Relaxed surfaces of Ca2K2Si2O7 (P63/mmc)

Miller indices refer to the conventional cell with roughly a = 5.8 Å, c = 14.0 Å. A slab's termination, or an adsorbate's site, needn't be the most stable one. Unless it was free, the lattice is the bulk crystal's, which may come from another functional.

A (11-22) slab (16 Ca, 16 K, 56 O and 16 Si atoms), relaxed in r2SCAN+rVV10 with the first 36 atoms held:
104
Lattice="9.7989 0 0 0 15.331 0 0 0 26.0762" pbc="T T F"
O 6.6 4.142 11.154
O 8.099 11.808 11.154
K 1.633 4.478 11.287
K 3.266 12.144 11.287
Ca 4.899 5.578 11.724
Ca 0 13.243 11.724
K 8.166 6.678 12.16
K 6.533 14.343 12.16
O 3.199 7.014 12.294
O 1.7 14.679 12.294
O 8.949 3.642 12.414
Si 1.633 7.396 12.446
O 5.749 11.307 12.414
Si 3.266 15.062 12.446
O 4.049 3.599 12.522
O 0.85 11.264 12.522
Ca 0 1.223 13.038
O 3.266 1.223 13.038
O 1.633 8.889 13.038
Ca 4.899 8.889 13.038
Si 3.266 2.716 13.631
O 0.85 6.513 13.554
Si 1.633 10.381 13.631
O 4.049 14.179 13.554
O 5.749 6.47 13.662
O 8.949 14.136 13.662
O 1.7 3.098 13.783
O 3.199 10.764 13.783
K 6.533 3.434 13.916
K 8.166 11.1 13.916
Ca 0 4.534 14.353
Ca 4.899 12.2 14.353
K 3.266 5.634 14.789
K 1.633 13.299 14.789
O 8.099 5.97 14.923
O 6.6 13.635 14.923
O 3.829 3.928 7.347
K 5.873 5.313 8.005
O 9.225 0.853 8.436
O 1.515 5.041 8.482
O 3.064 12.898 8.514
Si 2.928 4.174 8.614
Ca 0.205 3.046 8.653
O 6.022 7.778 8.662
K 8.052 13.207 8.655
Si 1.856 11.968 8.88
Ca 9.758 6.641 9.22
O 1.864 10.415 9.151
Ca 4.901 14.315 9.184
O 6.698 0.314 9.416
O 2.386 2.722 9.351
K 1.605 0.009 9.506
K 3.528 7.878 9.461
O 0.589 12.682 9.493
Si 8.226 0.789 9.711
O 3.876 4.796 9.841
Si 6.666 8.506 9.92
O 8.918 4.799 9.981
O 8.323 8.391 9.964
O 6.34 10.147 9.994
O 5.823 12.693 10.15
O 8.271 2.386 10.165
Ca 4.532 2.637 10.509
Ca 9.766 10.006 10.646
Si 8.15 3.784 11.009
O 0.914 7.47 10.996
Si 6.502 11.461 10.96
O 4.005 15.163 10.998
O 8.879 15.311 10.971
O 5.987 7.933 11.31
O 8.712 2.179 14.767
O 3.985 2.642 15.08
Si 6.548 6.328 15.068
O 5.819 10.132 15.105
O 0.894 10.28 15.079
Si 8.196 13.982 15.116
Ca 4.932 0.106 15.431
Ca 0.368 7.475 15.568
O 6.427 7.726 15.911
O 8.875 12.75 15.926
O 6.376 1.721 16.112
O 5.781 5.313 16.095
O 8.359 15.296 16.083
Si 8.032 1.606 16.156
O 1.024 5.316 16.235
Si 6.472 9.323 16.365
K 1.372 2.234 16.615
K 3.294 10.103 16.571
O 4.31 12.761 16.583
O 2.514 7.39 16.726
O 8.001 9.798 16.66
Ca 4.94 3.471 16.856
Ca 9.797 11.128 16.893
O 3.035 15.028 16.925
Si 3.043 13.475 17.197
O 8.677 2.334 17.414
Ca 4.695 7.065 17.424
K 6.646 12.236 17.421
Si 1.971 5.938 17.462
O 3.385 5.071 17.594
O 5.474 9.259 17.64
O 1.836 12.545 17.562
K 8.826 4.799 18.072
O 1.071 6.184 18.729

A (11-20) slab (16 Ca, 16 K, 56 O and 16 Si atoms), relaxed in r2SCAN+rVV10 with the first 44 atoms held:
104
Lattice="9.7989 0 0 0 14.249 0 0 0 26.7588" pbc="T T F"
Ca 0 0 11.965
K 6.533 1.183 11.965
O 1.7 1.545 11.965
Si 3.266 1.957 11.965
Ca 0 3.562 11.965
O 3.266 3.562 11.965
Si 3.266 5.168 11.965
O 1.7 5.58 11.965
K 6.533 5.941 11.965
Ca 0 7.125 11.965
K 3.266 8.308 11.965
O 8.099 8.669 11.965
Si 6.533 9.081 11.965
Ca 0 10.687 11.965
O 6.533 10.687 11.965
Si 6.533 12.293 11.965
O 8.099 12.704 11.965
K 3.266 13.066 11.965
O 4.049 1.545 13.321
O 4.049 5.58 13.321
O 5.749 8.669 13.321
O 5.749 12.704 13.321
O 8.949 1.545 13.437
O 8.949 5.58 13.437
O 0.85 8.669 13.437
O 0.85 12.704 13.437
Ca 4.899 0 14.794
K 1.633 1.183 14.794
O 6.6 1.545 14.794
Si 8.166 1.957 14.794
Ca 4.899 3.562 14.794
O 8.166 3.562 14.794
Si 8.166 5.168 14.794
O 6.6 5.58 14.794
K 1.633 5.941 14.794
Ca 4.899 7.125 14.794
K 8.166 8.308 14.794
O 3.199 8.669 14.794
Si 1.633 9.081 14.794
O 1.633 10.687 14.794
Ca 4.899 10.687 14.794
Si 1.633 12.293 14.794
O 3.199 12.704 14.794
K 8.166 13.066 14.794
O 8.706 1.13 8.027
O 8.706 5.994 8.027
O 1.093 8.255 8.027
O 1.093 13.119 8.027
K 1.289 1.267 8.712
K 1.289 5.858 8.712
K 8.509 8.391 8.712
K 8.509 12.982 8.712
O 7.728 3.562 8.765
O 2.071 10.687 8.765
Si 8.014 1.978 9.152
Si 8.014 5.147 9.152
Si 1.785 9.102 9.152
Si 1.785 12.271 9.152
Ca 4.899 0 9.305
Ca 4.899 7.125 9.305
O 6.434 1.557 9.406
O 6.434 5.568 9.406
O 3.365 8.681 9.406
O 3.365 12.692 9.406
Ca 5.404 3.562 9.673
Ca 4.395 10.687 9.673
O 4.02 1.562 10.574
O 8.824 1.932 10.585
O 8.824 5.192 10.585
O 4.02 5.562 10.574
O 5.779 8.687 10.574
O 0.974 9.057 10.585
O 0.974 12.317 10.585
O 5.779 12.687 10.574
O 8.92 1.562 16.185
O 3.925 1.932 16.174
O 3.925 5.192 16.174
O 8.92 5.562 16.185
O 0.879 8.687 16.185
O 5.874 9.057 16.174
O 5.874 12.317 16.174
O 0.879 12.687 16.185
Ca 0.504 3.562 17.085
Ca 9.294 10.687 17.085
O 1.535 1.557 17.353
O 1.535 5.568 17.353
O 8.264 8.681 17.353
O 8.264 12.692 17.353
Ca 0 0 17.454
Ca 0 7.125 17.454
Si 3.114 1.978 17.606
Si 3.114 5.147 17.606
Si 6.685 9.102 17.606
Si 6.685 12.271 17.606
K 6.189 1.267 18.047
O 2.829 3.562 17.994
K 6.189 5.858 18.047
K 3.61 8.391 18.047
O 6.97 10.687 17.994
K 3.61 12.982 18.047
O 3.807 1.13 18.731
O 3.807 5.994 18.731
O 5.992 8.255 18.731
O 5.992 13.119 18.731

A (11-22) slab (24 Ca, 24 K, 84 O and 24 Si atoms), relaxed in r2SCAN+rVV10 with the first 56 atoms held:
156
Lattice="9.7989 0 0 0 15.331 0 0 0 31.3343" pbc="T T F"
Ca 0 1.223 13.038
O 3.266 1.223 13.038
O 1.633 8.889 13.038
Ca 4.899 8.889 13.038
Si 3.266 2.716 13.631
O 0.85 6.513 13.554
Si 1.633 10.381 13.631
O 4.049 14.179 13.554
O 5.749 6.47 13.662
O 8.949 14.136 13.662
O 1.7 3.098 13.783
O 3.199 10.764 13.783
K 6.533 3.434 13.916
K 8.166 11.1 13.916
Ca 0 4.534 14.353
Ca 4.899 12.2 14.353
K 3.266 5.634 14.789
K 1.633 13.299 14.789
O 8.099 5.97 14.923
O 6.6 13.635 14.923
O 4.049 2.598 15.043
O 0.85 10.263 15.043
Si 6.533 6.352 15.075
Si 8.166 14.018 15.075
O 8.949 2.555 15.151
O 5.749 10.221 15.151
Ca 4.899 0.179 15.667
O 8.166 0.179 15.667
Ca 0 7.845 15.667
O 6.533 7.845 15.667
O 5.749 5.469 16.183
O 8.949 13.135 16.183
Si 8.166 1.672 16.26
O 0.85 5.426 16.291
Si 6.533 9.337 16.26
O 4.049 13.092 16.291
O 6.6 2.055 16.412
O 8.099 9.72 16.412
K 1.633 2.39 16.545
K 3.266 10.056 16.545
Ca 4.899 3.49 16.982
Ca 0 11.156 16.982
K 8.166 4.59 17.418
K 6.533 12.255 17.418
O 3.199 4.926 17.552
O 1.7 12.591 17.552
O 8.949 1.554 17.672
Si 1.633 5.309 17.704
O 5.749 9.22 17.672
Si 3.266 12.974 17.704
O 4.049 1.511 17.78
O 0.85 9.177 17.78
O 1.633 6.801 18.296
Ca 4.899 6.801 18.296
Ca 0 14.467 18.296
O 3.266 14.467 18.296
O 3.746 4.248 7.251
K 5.979 5.264 7.834
Ca 0.439 3.207 8.464
K 7.944 12.721 8.535
Si 3.022 4.361 8.644
O 1.59 5.235 8.64
O 6.156 7.658 8.6
O 9.234 1.326 8.727
O 3.11 12.962 8.725
Si 1.79 12.184 9.061
O 6.99 15.148 9.186
O 2.542 2.879 9.314
K 3.555 7.726 9.265
Ca 4.998 14.189 9.284
Ca 9.652 6.502 9.362
O 1.738 10.642 9.387
O 0.511 13.039 9.38
K 1.652 0.201 9.577
Si 8.12 0.809 9.774
O 8.812 4.41 9.795
O 4.038 4.936 9.815
O 6.426 10.092 9.797
Si 6.712 8.445 9.865
O 8.348 8.276 10.066
O 7.263 2.184 10.311
O 5.94 12.596 10.352
Ca 4.725 2.828 10.594
Ca 0.085 9.833 10.834
Si 7.952 3.585 10.934
O 1.002 7.4 11.003
Si 6.613 11.253 10.958
O 4.123 15.225 11.01
O 8.853 0.2 11.116
O 5.93 7.955 11.232
O 8.222 11.477 11.18
K 1.632 4.434 11.42
O 6.622 4.382 11.354
K 3.54 11.93 11.439
Ca 4.977 5.843 11.662
Ca 9.709 13.339 11.671
O 8.919 3.261 12.208
K 6.562 14.505 12.192
O 1.755 14.614 12.194
K 8.087 6.69 12.28
O 3.264 7.057 12.422
O 5.85 10.896 12.355
Si 3.296 15.06 12.408
Si 1.696 7.374 12.467
O 0.891 11.336 12.546
O 4.034 3.686 12.578
O 0.865 4.338 18.756
O 4.009 12.019 18.789
Si 3.203 0.65 18.867
O 1.636 0.967 18.913
Si 1.603 8.295 18.926
O 8.848 12.46 18.98
K 6.611 1.334 19.054
O 5.779 4.763 19.127
O 3.144 8.741 19.141
K 8.137 8.85 19.143
Ca 9.721 2.182 19.672
Ca 4.989 10.016 19.664
K 3.267 3.591 19.914
K 1.359 11.426 19.895
O 8.076 3.643 19.98
O 8.768 0.07 20.102
O 5.845 7.825 20.219
O 6.477 11.878 20.155
O 3.898 0.625 20.331
O 0.777 8.13 20.324
Si 6.746 4.439 20.4
Si 8.085 12.102 20.377
Ca 4.814 13.522 20.5
Ca 0.175 5.197 20.74
O 7.436 5.84 21.024
O 8.758 10.759 20.982
O 6.35 15.08 21.268
O 0.861 3.088 21.52
O 5.886 3.615 21.539
O 8.273 13.263 21.537
Si 7.987 14.91 21.469
Si 6.579 7.215 21.56
K 3.248 7.823 21.757
O 3.161 12.713 21.947
Ca 5.046 1.522 21.972
O 2.357 5.146 22.02
O 4.389 10.316 21.954
K 1.345 0.298 22.069
O 7.709 8.207 22.149
Ca 9.701 9.167 22.05
Si 3.109 11.171 22.273
O 5.465 6.698 22.607
O 1.789 10.393 22.61
O 8.543 0.366 22.734
O 3.31 2.789 22.694
Si 1.878 3.663 22.69
K 6.754 10.634 22.799
Ca 4.46 4.817 22.87
K 8.72 2.76 23.5
O 1.154 3.776 24.083

A (11-20) slab (24 Ca, 24 K, 84 O and 24 Si atoms), relaxed in r2SCAN+rVV10 with the first 60 atoms held:
156
Lattice="9.7989 0 0 0 14.249 0 0 0 32.4161" pbc="T T F"
O 4.049 1.545 13.321
O 4.049 5.58 13.321
O 5.749 8.669 13.321
O 5.749 12.704 13.321
O 8.949 1.545 13.437
O 8.949 5.58 13.437
O 0.85 8.669 13.437
O 0.85 12.704 13.437
Ca 4.899 0 14.794
K 1.633 1.183 14.794
O 6.6 1.545 14.794
Si 8.166 1.957 14.794
Ca 4.899 3.562 14.794
O 8.166 3.562 14.794
Si 8.166 5.168 14.794
O 6.6 5.58 14.794
K 1.633 5.941 14.794
Ca 4.899 7.125 14.794
K 8.166 8.308 14.794
O 3.199 8.669 14.794
Si 1.633 9.081 14.794
O 1.633 10.687 14.794
Ca 4.899 10.687 14.794
Si 1.633 12.293 14.794
O 3.199 12.704 14.794
K 8.166 13.066 14.794
O 8.949 1.545 16.15
O 8.949 5.58 16.15
O 0.85 8.669 16.15
O 0.85 12.704 16.15
O 4.049 1.545 16.266
O 4.049 5.58 16.266
O 5.749 8.669 16.266
O 5.749 12.704 16.266
Ca 0 0 17.622
K 6.533 1.183 17.622
O 1.7 1.545 17.622
Si 3.266 1.957 17.622
Ca 0 3.562 17.622
O 3.266 3.562 17.622
Si 3.266 5.168 17.622
O 1.7 5.58 17.622
K 6.533 5.941 17.622
Ca 0 7.125 17.622
K 3.266 8.308 17.622
O 8.099 8.669 17.622
Si 6.533 9.081 17.622
Ca 0 10.687 17.622
O 6.533 10.687 17.622
Si 6.533 12.293 17.622
O 8.099 12.704 17.622
K 3.266 13.066 17.622
O 4.049 1.545 18.979
O 4.049 5.58 18.979
O 5.749 8.669 18.979
O 5.749 12.704 18.979
O 8.949 1.545 19.095
O 8.949 5.58 19.095
O 0.85 8.669 19.095
O 0.85 12.704 19.095
O 8.848 1.27 8.012
O 8.848 5.855 8.012
O 0.951 8.394 8.012
O 0.951 12.979 8.012
K 1.441 1.154 8.486
K 1.441 5.97 8.486
K 8.357 8.279 8.486
K 8.357 13.095 8.486
O 7.646 3.562 8.871
O 2.153 10.687 8.871
Si 8.072 1.977 9.177
Si 8.072 5.147 9.177
Si 1.727 9.102 9.177
Si 1.727 12.272 9.177
O 6.541 1.384 9.408
O 6.541 5.741 9.408
O 3.258 8.508 9.408
O 3.258 12.865 9.408
Ca 5.477 3.562 9.607
Ca 4.322 10.687 9.607
Ca 4.899 0 9.768
Ca 4.899 7.125 9.768
O 8.877 1.965 10.609
O 8.877 5.16 10.609
O 0.921 9.089 10.609
O 0.921 12.284 10.609
O 4.161 1.994 10.682
O 4.161 5.13 10.682
O 5.638 9.119 10.682
O 5.638 12.255 10.682
Ca 0 0 11.802
O 1.887 1.141 11.795
O 1.887 5.983 11.795
Ca 0 7.125 11.802
O 7.912 8.266 11.795
O 7.912 13.108 11.795
Si 3.205 2.014 12.007
Ca 9.75 3.562 11.973
Si 3.205 5.111 12.007
Si 6.594 9.138 12.007
Ca 0.049 10.687 11.973
Si 6.594 12.235 12.007
K 6.679 1.245 12.129
K 6.679 5.88 12.129
K 3.12 8.369 12.129
K 3.12 13.004 12.129
O 2.627 3.562 12.305
O 7.172 10.687 12.305
O 7.526 3.562 20.111
O 2.272 10.687 20.111
K 1.779 1.245 20.287
K 1.779 5.88 20.287
K 8.02 8.369 20.287
K 8.02 13.004 20.287
Si 8.104 2.014 20.409
Ca 4.85 3.562 20.443
Si 8.104 5.111 20.409
Si 1.695 9.138 20.409
Ca 4.949 10.687 20.443
Si 1.695 12.235 20.409
Ca 4.899 0 20.614
O 6.786 1.141 20.621
O 6.786 5.983 20.621
Ca 4.899 7.125 20.614
O 3.013 8.266 20.621
O 3.013 13.108 20.621
O 9.061 1.994 21.734
O 9.061 5.13 21.734
O 0.738 9.119 21.734
O 0.738 12.255 21.734
O 3.978 1.965 21.807
O 3.978 5.16 21.807
O 5.821 9.089 21.807
O 5.821 12.284 21.807
Ca 0 0 22.648
Ca 0 7.125 22.648
Ca 0.577 3.562 22.809
Ca 9.222 10.687 22.809
O 1.641 1.384 23.009
O 1.641 5.741 23.009
O 8.158 8.508 23.009
O 8.158 12.865 23.009
Si 3.172 1.977 23.239
Si 3.172 5.147 23.239
Si 6.627 9.102 23.239
Si 6.627 12.272 23.239
O 2.746 3.562 23.545
O 7.053 10.687 23.545
K 6.341 1.154 23.93
K 6.341 5.97 23.93
K 3.458 8.279 23.93
K 3.458 13.095 23.93
O 3.948 1.27 24.404
O 3.948 5.855 24.404
O 5.851 8.394 24.404
O 5.851 12.979 24.404

A (21-30) slab (24 Ca, 24 K, 84 O and 24 Si atoms), relaxed in r2SCAN+rVV10 with the first 74 atoms held:
156
Lattice="14.249 0 0 0 14.968 0 0 0 29.0134" pbc="T T F"
O 1.545 6.971 11.974
O 5.58 6.971 11.974
O 1.545 14.368 12.05
O 5.58 14.368 12.05
O 8.669 5.302 12.296
O 12.704 5.302 12.296
Si 1.957 12.83 12.346
O 3.562 12.83 12.346
Si 5.168 12.83 12.346
K 8.308 12.83 12.346
K 13.066 12.83 12.346
O 1.545 2.182 13.014
O 5.58 2.182 13.014
K 1.183 9.622 12.964
K 5.941 9.622 12.964
Si 9.081 9.622 12.964
O 10.687 9.622 12.964
Si 12.293 9.622 12.964
O 8.669 0.513 13.335
O 12.704 0.513 13.335
O 8.669 8.084 13.26
O 12.704 8.084 13.26
Ca 0 6.415 13.581
Ca 3.562 6.415 13.581
Ca 7.125 6.415 13.581
Ca 10.687 6.415 13.581
O 1.545 12.317 13.826
O 5.58 12.317 13.826
O 1.545 4.745 13.902
O 5.58 4.745 13.902
O 8.669 10.648 14.147
O 12.704 10.648 14.147
Si 1.957 3.207 14.198
O 3.562 3.207 14.198
Si 5.168 3.207 14.198
K 8.308 3.207 14.198
K 13.066 3.207 14.198
K 1.183 0 14.815
K 5.941 0 14.815
Si 9.081 0 14.815
O 10.687 0 14.815
Si 12.293 0 14.815
O 1.545 7.528 14.866
O 5.58 7.528 14.866
O 8.669 13.43 15.111
O 12.704 13.43 15.111
O 8.669 5.858 15.187
O 12.704 5.858 15.187
Ca 0 11.761 15.433
Ca 3.562 11.761 15.433
Ca 7.125 11.761 15.433
Ca 10.687 11.761 15.433
O 1.545 2.695 15.678
O 5.58 2.695 15.678
O 1.545 10.091 15.754
O 5.58 10.091 15.754
O 8.669 1.025 15.999
O 12.704 1.025 15.999
Si 1.957 8.553 16.05
O 3.562 8.553 16.05
Si 5.168 8.553 16.05
K 8.308 8.553 16.05
K 13.066 8.553 16.05
K 1.183 5.346 16.667
K 5.941 5.346 16.667
Si 9.081 5.346 16.667
O 10.687 5.346 16.667
Si 12.293 5.346 16.667
O 1.545 12.874 16.718
O 5.58 12.874 16.718
O 8.669 3.808 16.963
O 12.704 3.808 16.963
O 8.669 11.204 17.039
O 12.704 11.204 17.039
K 8.502 2.39 8.154
K 12.871 2.39 8.154
O 8.242 14.891 8.316
O 13.131 14.891 8.316
O 10.687 13.706 8.907
Si 9.079 14.003 9.314
Si 12.294 14.003 9.314
O 1.499 6.59 9.369
O 5.626 6.59 9.369
O 8.654 12.404 9.57
O 12.719 12.404 9.57
O 8.198 4.31 9.834
O 13.175 4.31 9.834
Ca 7.133 10.832 10.012
Ca 14.24 10.832 10.012
K 8.148 6.942 10.109
K 13.226 6.942 10.109
Ca 10.687 11.574 10.118
O 1.44 9.153 10.284
O 5.685 9.153 10.284
Si 1.941 7.588 10.498
Si 5.183 7.588 10.498
Ca 3.562 10.276 10.475
O 3.562 7.973 10.685
O 10.687 4.583 10.762
O 9.114 14.695 10.8
O 12.259 14.695 10.8
K 1.267 4.532 10.901
K 5.857 4.532 10.901
Si 9.116 4.194 11.148
Si 12.258 4.194 11.148
O 1.59 11.754 11.192
O 5.535 11.754 11.192
O 8.666 10.198 11.479
O 12.708 10.198 11.479
Ca 7.404 1.01 11.655
Ca 13.97 1.01 11.655
O 9.05 2.669 11.728
O 12.324 2.669 11.728
Ca 10.687 0.991 11.932
Ca 3.562 0.736 12.377
Ca 10.687 2.472 16.636
Ca 3.562 2.216 17.081
O 1.925 0.538 17.286
O 5.199 0.538 17.286
Ca 0.279 2.198 17.358
Ca 6.845 2.198 17.358
O 1.541 7.977 17.535
O 5.583 7.977 17.535
O 8.714 6.422 17.822
O 12.659 6.422 17.822
Si 1.991 13.981 17.865
Si 5.134 13.981 17.865
K 8.392 13.644 18.113
K 12.982 13.644 18.113
O 1.99 3.48 18.213
O 5.135 3.48 18.213
O 10.687 10.202 18.328
O 3.562 13.592 18.252
Ca 10.687 7.9 18.539
Si 9.066 10.588 18.516
Si 12.308 10.588 18.516
O 8.565 9.022 18.729
O 12.809 9.022 18.729
Ca 3.562 6.601 18.896
K 1.023 11.234 18.904
K 6.101 11.234 18.904
Ca 0.009 7.344 19.001
Ca 7.116 7.344 19.001
O 1.074 13.865 19.179
O 6.051 13.865 19.179
O 1.53 5.772 19.443
O 5.595 5.772 19.443
O 8.623 11.585 19.644
O 12.75 11.585 19.644
Si 1.955 4.172 19.7
Si 5.17 4.172 19.7
O 3.562 4.47 20.106
O 1.118 3.284 20.697
O 6.007 3.284 20.697
K 1.378 0.817 20.859
K 5.747 0.817 20.859

A (11-22) slab (16 Ca, 16 K, 56 O and 16 Si atoms), relaxed in r2SCAN+rVV10 with the first 46 atoms held:
104
Lattice="9.7989 0 0 0 15.331 0 0 0 27.4574" pbc="T T F"
O 8.099 5.97 11.67
O 6.6 13.635 11.67
O 4.049 2.598 11.79
Si 6.533 6.352 11.822
O 0.85 10.263 11.79
Si 8.166 14.018 11.822
O 8.949 2.555 11.898
O 5.749 10.221 11.898
Ca 4.899 0.179 12.414
O 8.166 0.179 12.414
Ca 0 7.845 12.414
O 6.533 7.845 12.414
O 5.749 5.469 12.93
O 8.949 13.135 12.93
Si 8.166 1.672 13.007
O 0.85 5.426 13.038
Si 6.533 9.337 13.007
O 4.049 13.092 13.038
O 6.6 2.055 13.159
O 8.099 9.72 13.159
K 1.633 2.39 13.292
K 3.266 10.056 13.292
Ca 4.899 3.49 13.729
Ca 0 11.156 13.729
K 8.166 4.59 14.165
K 6.533 12.255 14.165
O 3.199 4.926 14.299
O 1.7 12.591 14.299
O 8.949 1.554 14.419
O 5.749 9.22 14.419
O 4.049 1.511 14.527
Si 1.633 5.309 14.451
O 0.85 9.177 14.527
Si 3.266 12.974 14.451
O 1.633 6.801 15.043
Ca 4.899 6.801 15.043
Ca 0 14.467 15.043
O 3.266 14.467 15.043
Si 3.266 0.628 15.636
O 0.85 4.425 15.559
Si 1.633 8.293 15.636
O 4.049 12.091 15.559
O 5.749 4.383 15.667
O 8.949 12.048 15.667
O 1.7 1.011 15.788
O 3.199 8.676 15.788
O 2.834 14.317 8.191
Ca 0.837 13.553 8.781
O 3.108 7.503 9.043
K 8.183 7.13 9.123
K 6.296 14.774 9.121
O 3.669 1.267 9.492
O 3.843 3.89 9.489
O 0.954 9.005 9.537
O 0.824 11.617 9.541
Si 3.132 15.058 9.577
Si 1.799 7.602 9.933
O 0.664 6.444 10.001
Si 3.269 2.685 10.311
Si 1.525 10.365 10.314
O 8.819 14.189 10.302
K 6.132 3.764 10.376
O 5.82 6.506 10.384
O 1.703 15.025 10.377
Ca 0.121 1.094 10.547
Ca 4.413 8.44 10.498
O 3.149 10.598 10.453
O 4.248 14.309 10.499
O 1.63 2.737 10.597
K 8.314 11.019 10.764
Ca 0.153 4.616 11.137
Ca 4.748 12.169 11.15
K 3.4 5.482 11.456
O 2.326 7.863 11.492
K 1.613 12.992 11.786
K 6.512 1.654 15.671
O 7.225 6.783 15.966
K 8.299 9.164 16.001
Ca 9.647 2.477 16.307
Ca 5.052 10.03 16.321
K 3.415 3.627 16.693
O 6.529 11.909 16.861
Ca 5.02 13.552 16.911
O 9.148 0.336 16.959
O 8.048 4.048 17.005
Ca 9.312 6.206 16.96
Si 6.425 4.281 17.143
O 0.921 8.14 17.073
K 1.232 10.882 17.081
Si 8.168 11.961 17.147
O 6.602 14.952 17.081
O 3.919 0.457 17.155
Si 6.699 7.044 17.525
O 5.563 8.202 17.456
O 5.723 3.029 17.916
O 5.854 5.641 17.92
Si 8.031 14.919 17.88
O 8.742 10.756 17.968
O 8.568 13.379 17.966
K 3.284 7.516 18.334
K 1.396 15.203 18.336
O 8.007 7.143 18.414
Ca 5.736 1.093 18.676
O 7.733 0.329 19.266

A (11-22) slab (24 Ca, 24 K, 84 O and 24 Si atoms), relaxed in r2SCAN+rVV10 with the first 58 atoms held:
156
Lattice="9.7989 0 0 0 15.331 0 0 0 32.7155" pbc="T T F"
K 1.633 2.39 13.292
K 3.266 10.056 13.292
Ca 4.899 3.49 13.729
Ca 0 11.156 13.729
K 8.166 4.59 14.165
K 6.533 12.255 14.165
O 3.199 4.926 14.299
O 1.7 12.591 14.299
O 8.949 1.554 14.419
O 5.749 9.22 14.419
O 4.049 1.511 14.527
Si 1.633 5.309 14.451
O 0.85 9.177 14.527
Si 3.266 12.974 14.451
O 1.633 6.801 15.043
Ca 4.899 6.801 15.043
Ca 0 14.467 15.043
O 3.266 14.467 15.043
Si 3.266 0.628 15.636
O 0.85 4.425 15.559
Si 1.633 8.293 15.636
O 4.049 12.091 15.559
O 5.749 4.383 15.667
O 8.949 12.048 15.667
O 1.7 1.011 15.788
O 3.199 8.676 15.788
K 6.533 1.347 15.921
K 8.166 9.012 15.921
Ca 0 2.446 16.358
Ca 4.899 10.112 16.358
K 3.266 3.546 16.794
K 1.633 11.212 16.794
O 8.099 3.882 16.928
O 6.6 11.548 16.928
O 4.049 0.51 17.048
O 0.85 8.176 17.048
Si 6.533 4.265 17.08
Si 8.166 11.93 17.08
O 8.949 0.467 17.156
O 5.749 8.133 17.156
Ca 0 5.757 17.672
O 6.533 5.757 17.672
Ca 4.899 13.423 17.672
O 8.166 13.423 17.672
O 5.749 3.382 18.188
O 8.949 11.047 18.188
O 0.85 3.339 18.296
Si 6.533 7.25 18.265
O 4.049 11.004 18.296
Si 8.166 14.915 18.265
O 8.099 7.632 18.417
O 6.6 15.298 18.417
K 1.633 0.303 18.55
K 3.266 7.968 18.55
Ca 4.899 1.403 18.987
Ca 0 9.068 18.987
K 8.166 2.502 19.423
K 6.533 10.168 19.423
O 2.614 14.202 8.112
Ca 0.598 13.499 8.708
O 3.255 7.547 9.095
K 5.976 15.078 9.119
K 8.548 7.429 9.172
O 3.394 1.204 9.29
Si 2.884 14.987 9.48
O 3.811 3.78 9.602
O 0.814 11.587 9.575
O 1.034 8.974 9.686
K 6.144 3.934 10.009
O 0.893 6.385 10.036
Si 1.96 7.598 10.005
O 8.499 14.239 10.018
O 1.427 15.007 10.232
Si 3.13 2.535 10.282
O 6.225 6.673 10.261
Si 1.577 10.401 10.377
Ca 9.747 1.17 10.504
Ca 4.583 8.468 10.538
O 3.196 10.618 10.487
O 3.971 14.272 10.468
O 1.499 2.754 10.571
K 8.336 10.871 10.768
Ca 0.113 4.646 11.147
Ca 4.745 12.232 11.119
K 3.437 5.426 11.456
O 2.505 7.859 11.566
Si 8.06 14.049 11.597
O 3.824 2.169 11.746
O 6.45 13.947 11.702
Si 6.719 6.363 11.769
K 1.622 13.077 11.763
O 8.698 2.689 11.944
O 8.337 6.369 11.881
O 5.852 10.164 11.851
O 0.931 10.352 11.881
O 8.638 0.133 12.308
Ca 4.754 0.21 12.492
O 6.041 5.061 12.482
Ca 0.357 7.935 12.549
O 8.782 12.898 12.491
O 6.034 7.614 12.642
Si 8.131 1.58 13.01
O 0.896 5.298 13.032
Si 6.507 9.18 12.999
O 4.044 12.974 13.049
O 8.108 9.399 13.09
O 6.537 1.614 13.205
O 1.638 10.945 19.51
O 3.209 3.159 19.625
Si 1.608 3.378 19.716
O 5.795 7.261 19.683
Si 3.231 10.978 19.705
O 8.943 14.915 19.667
O 1.134 4.944 20.073
Ca 5.256 4.623 20.166
O 1.142 7.497 20.233
Ca 9.654 12.349 20.224
O 3.883 14.991 20.225
O 3.738 12.425 20.407
O 5.831 2.206 20.834
O 3.438 6.19 20.835
O 3.799 9.869 20.772
O 0.953 2.395 20.865
Si 1.819 6.195 20.946
O 8.723 10.389 20.969
O 1.551 13.942 21.013
K 6.522 14.813 20.952
O 7.405 4.7 21.149
Si 3.161 13.841 21.119
K 8.336 7.132 21.26
Ca 9.644 0.327 21.596
Ca 5.012 7.912 21.569
K 3.437 1.687 21.948
O 6.398 9.805 22.145
O 8.096 1.941 22.228
Ca 9.482 4.09 22.178
Ca 4.847 11.388 22.211
O 8.87 13.617 22.248
Si 6.477 2.157 22.339
Si 8.029 10.023 22.433
O 1.326 5.886 22.455
O 6.327 12.882 22.484
Si 6.86 4.96 22.711
O 5.792 6.173 22.679
K 1.244 8.624 22.707
O 3.6 13.651 22.698
O 5.934 3.584 23.03
O 5.714 0.971 23.141
O 8.71 8.778 23.113
Si 7.783 12.903 23.236
O 8.293 11.354 23.426
K 3.648 5.129 23.543
O 8.155 5.011 23.62
K 1.077 12.811 23.596
Ca 5.498 14.391 24.008
O 7.514 13.687 24.604
